Relaxed structures from a DFT study of these cases:
- a (001) superlattice of rutile TiO2 and SnO2; 3 and 1 cation planes in turn, stress-free
- rutile SnO2; stress-free

They can include metastable forms, forms that only their symmetry keeps from distorting, and reference structures, such as a clean host or a free molecule. Many lattices were held, and may come from another functional. Learned potentials proposed many of the starting structures, and made any amorphous part.

A crystal, started in the rutile structure (SnTi3O8), loosely relaxed in PBEsol with the lattice free:
{"group": "Cmm2", "cell": {"a": 6.559, "b": 6.562, "c": 6.025}, "sites": [["O", "4d", 0.2001, 0, 0.9845], ["O", "4d", 0.2006, 0, 0.5105], ["O", "4e", 0, 0.3053, 0.7474], ["O", "4e", 0, 0.3126, 0.2474], ["Sn", "2a", 0, 0, 0.2473], ["Ti", "2a", 0, 0, 0.7474], ["Ti", "2b", 0, 0.5, 0.4921], ["Ti", "2b", 0, 0.5, 0.9811]]}

A crystal, started in the rutile structure (SnTi3O8), relaxed in PBEsol with the lattice free:
{"group": "Imma", "cell": {"a": 6.541, "b": 12.048, "c": 6.617}, "sites": [["O", "4e", 0, 0.25, 0.3072], ["O", "4e", 0, 0.25, 0.6922], ["O", "8h", 0, 0.0005, 0.3125], ["O", "16j", 0.2001, 0.1315, 0.9995], ["Sn", "4a", 0, 0, 0], ["Ti", "4e", 0, 0.25, 0.9707], ["Ti", "8h", 0, 0.127, 0.4828]]}

A crystal, started in the rutile structure (SnTi3O8), relaxed in r2SCAN+rVV10 with the lattice free:
{"group": "Imma", "cell": {"a": 6.528, "b": 12.074, "c": 6.581}, "sites": [["O", "4e", 0, 0.25, 0.3058], ["O", "4e", 0, 0.25, 0.6933], ["O", "8h", 0, 0.0005, 0.3118], ["O", "16j", 0.2, 0.1309, 0.9995], ["Sn", "4a", 0, 0, 0], ["Ti", "4e", 0, 0.25, 0.976], ["Ti", "8h", 0, 0.127, 0.4852]]}

A crystal, started in the rutile structure (SnTi3O8), relaxed in LDA with the lattice free:
{"group": "Imma", "cell": {"a": 6.495, "b": 11.962, "c": 6.526}, "sites": [["O", "4e", 0, 0.25, 0.3048], ["O", "4e", 0, 0.25, 0.693], ["O", "8h", 0, 0.0001, 0.6876], ["O", "16j", 0.2007, 0.1315, 0.0001], ["Sn", "4a", 0, 0, 0], ["Ti", "4e", 0, 0.25, 0.9791], ["Ti", "8h", 0, 0.1274, 0.487]]}
